Relaxed point defects in TeSr10Ca2Al10Ga4O32 (I-4)

Each is one defect in a periodic cell, named by the atoms that it adds and removes. Nearby atoms may have rearranged, and its site needn't be the most stable one. Unless it was free, the lattice is the bulk crystal's, which may come from another functional.

Be in place of one Al atom (Al9BeCa2Ga4O32Sr10Te, charge +1), loosely relaxed in r2SCAN:
59
Lattice="6.1484 6.1484 -6.2623 6.1484 6.1484 6.2623 6.1484 -6.1484 -6.2623" pbc="T T T"
O 13.132 2.379 -9.927
O 9.706 0.54 -9.653
O 8.839 -1.79 -8.442
Al 9.377 -0.153 -8.039
Sr 7.873 3.089 -7.9
Al 7.724 -2.999 -7.821
Sr 13.6 2.922 -7.595
O 15.765 4.209 -7.275
O 10.954 -0.322 -7.239
O 8.222 0.766 -7.131
O 6.683 -2.317 -6.549
Be 12.28 0.011 -6.237
Ca 12.286 6.11 -6.184
O 9.877 5.67 -5.965
O 8.051 3.497 -5.39
O 13.118 4.034 -5.425
O 11.966 1.325 -5.261
Sr 9.359 1.262 -4.967
Ga 6.057 -2.799 -4.855
Ga 6.384 2.814 -4.862
Sr 15.481 4.477 -4.705
Al 9.274 4.573 -4.721
Al 12.185 2.907 -4.503
O 5.314 -1.212 -4.256
O 6.817 1.069 -4.316
O 10.53 3.476 -4.172
O 5.423 3.795 -3.693
O 8.713 5.577 -3.377
Al 6.092 -0.043 -3.15
Sr 12.161 -0.002 -3.107
Sr 6.174 6.116 -3.057
O 12.809 2.576 -2.855
O 9.836 0.809 -2.611
O 9.675 7.866 -2.136
O 7.229 -0.746 -2.007
O 4.953 0.702 -2.037
Al 9.067 6.251 -1.756
Sr 10.604 3.067 -1.698
Al 10.749 9.14 -1.59
Ga 8.947 -0.242 -1.44
Ga 3.257 0.277 -1.373
Sr 4.892 3.203 -1.346
O 2.71 1.989 -0.876
O 7.511 6.475 -0.937
O 10.162 5.311 -0.793
O 11.793 8.568 -0.289
Ca 12.275 6.167 -0.138
Te 11.896 0.452 0.14
O 8.498 0.499 0.257
O 5.461 2.076 0.839
O 10.748 2.15 0.77
O 6.468 4.849 1.013
Sr 8.967 5.152 1.383
Al 9.185 1.512 1.515
Sr 3.077 1.671 1.623
Al 6.371 3.246 1.733
O 8.124 2.827 1.981
O 5.714 3.515 3.39
O 8.329 5.446 3.816

Be in place of one Al atom (Al19BeCa4Ga8O64Sr20Te2, charge -1), loosely relaxed in r2SCAN:
118
Lattice="12.2968 0 0 0 -12.2968 0 0 0 -12.5246" pbc="T T T"
Ca 6.149 0 -12.438
O 8.516 -11.751 -12.252
O 3.78 -0.546 -12.252
O 5.349 -10.196 -11.689
O 6.947 -2.102 -11.69
O 10.333 -9.554 -11.579
O 1.963 -2.744 -11.579
O 6.521 -7.519 -11.492
O 5.777 -4.779 -11.491
Ga 12.079 -9.034 -11.135
Sr 9.166 -7.447 -11.125
Sr 3.129 -4.851 -11.125
Ga 0.216 -3.263 -11.136
Sr 2.927 -10.666 -10.963
Al 9.172 -10.722 -10.966
Al 3.124 -1.576 -10.966
Sr 9.368 -1.631 -10.962
Al 6.275 -9.119 -10.711
Al 6.021 -3.178 -10.711
O 11.607 -7.294 -10.539
O 0.686 -5.004 -10.541
O 7.917 -9.644 -10.349
O 4.379 -2.655 -10.35
O 0.763 -9.914 -9.905
O 11.533 -2.384 -9.905
O 9.747 -11.757 -9.665
O 2.552 -0.541 -9.665
Al 12.296 -6.149 -9.388
Sr 0.001 -0.001 -9.411
Sr 6.148 -6.148 -9.281
O 5.598 -8.715 -9.12
O 6.698 -3.578 -9.119
O 8.534 -6.893 -8.862
O 3.761 -5.403 -8.862
O 3.485 -10.552 -8.427
O 8.814 -1.744 -8.425
O 1.133 -6.861 -8.248
O 11.163 -5.435 -8.248
Al 2.922 -12.19 -8.042
Al 9.376 -0.107 -8.042
Al 4.554 -9.297 -7.814
Sr 7.784 -9.086 -7.799
Sr 4.512 -3.21 -7.798
Al 7.743 -2.998 -7.813
Ga 2.855 -6.396 -7.65
Ga 9.441 -5.901 -7.651
Sr 1.253 -9.388 -7.575
Sr 11.045 -2.909 -7.575
O 1.35 -11.997 -7.24
O 3.39 -8.134 -7.204
O 8.906 -4.163 -7.204
O 10.948 -0.297 -7.239
O 8.23 -11.48 -7.129
O 4.067 -0.817 -7.128
O 5.609 -9.925 -6.535
O 6.689 -2.371 -6.533
Ca 6.148 0 -6.359
Te 6.147 -6.146 -6.262
Be 0.002 0.001 -6.262
Ca 0 -6.148 -6.166
O 9.925 -6.688 -5.991
O 2.371 -5.608 -5.99
O 0.817 -8.229 -5.395
O 11.479 -4.067 -5.395
O 12 -10.947 -5.283
O 8.134 -8.907 -5.321
O 4.162 -3.389 -5.32
O 0.301 -1.35 -5.285
Sr 9.389 -11.045 -4.95
Ga 6.396 -9.442 -4.875
Ga 5.901 -2.856 -4.874
Sr 2.909 -1.253 -4.949
Sr 3.211 -7.784 -4.726
Al 9.298 -7.743 -4.712
Al 2.999 -4.554 -4.711
Sr 9.086 -4.512 -4.726
Al 12.19 -9.375 -4.482
Al 0.108 -2.922 -4.483
O 6.862 -11.164 -4.277
O 5.435 -1.134 -4.277
O 10.552 -8.814 -4.099
O 1.745 -3.485 -4.098
O 5.404 -8.536 -3.663
O 6.893 -3.762 -3.662
O 8.719 -6.698 -3.405
O 3.581 -5.599 -3.405
Sr 6.149 -6.149 -3.243
Sr 0.001 -0.001 -3.114
Al 6.149 -0.001 -3.137
O 0.539 -9.745 -2.858
O 11.756 -2.55 -2.86
O 9.914 -11.534 -2.619
O 2.383 -0.764 -2.619
O 2.655 -7.918 -2.174
O 9.644 -4.38 -2.175
O 5.003 -11.611 -1.986
O 7.294 -0.689 -1.985
Al 3.178 -6.276 -1.813
Al 9.12 -6.021 -1.813
Sr 10.666 -9.369 -1.562
Al 1.575 -9.172 -1.558
Al 10.722 -3.124 -1.559
Sr 1.631 -2.928 -1.562
Ga 3.263 -12.081 -1.389
Sr 4.85 -9.168 -1.399
Sr 7.448 -3.13 -1.399
Ga 9.034 -0.217 -1.389
O 4.779 -6.52 -1.033
O 7.519 -5.777 -1.033
O 2.742 -10.334 -0.946
O 9.554 -1.963 -0.945
O 10.196 -6.948 -0.835
O 2.102 -5.35 -0.835
O 0.545 -8.516 -0.272
O 11.752 -3.781 -0.274
Ca 0 -6.149 -0.088
Al 6.149 -6.149 0
Te 12.296 -0.002 -0.005
